Relaxed structures from a DFT study of gaseous ReOF4; name: tetrafluorooxorhenium

They can include metastable forms and fragments. An ion may have rearranged or come apart. Learned potentials proposed many of the starting structures.

The neutral form of ReOF4 (4 F, 1 O and 1 Re atoms, doublet), relaxed in ωB97X-D3(BJ):
6
pbc="F F F"
Re -0.064 -0.082 0.017
O -1.055 -1.363 0.281
F -0.792 1.388 0.881
F 1.351 -0.661 -1.029
F -0.631 0.765 -1.532
F 1.19 -0.046 1.381

The cation of ReOF4 (4 F, 1 O and 1 Re atoms, charge +1, singlet), relaxed in ωB97X-D3(BJ):
6
pbc="F F F"
Re -0.018 -0.022 0.005
O -1.017 -1.275 0.293
F -0.782 1.367 0.844
F 1.301 -0.715 -0.993
F -0.634 0.702 -1.515
F 1.15 -0.057 1.366

The anion of ReOF4 (4 F, 1 O and 1 Re atoms, charge -1, singlet), relaxed in ωB97X-D3(BJ):
6
pbc="F F F"
Re 0.08 -0.055 -0.156
O 0.804 -0.554 -1.564
F 1.336 -0.08 1.312
F -0.685 -1.551 0.798
F 0.241 1.857 0.065
F -1.777 0.383 -0.453
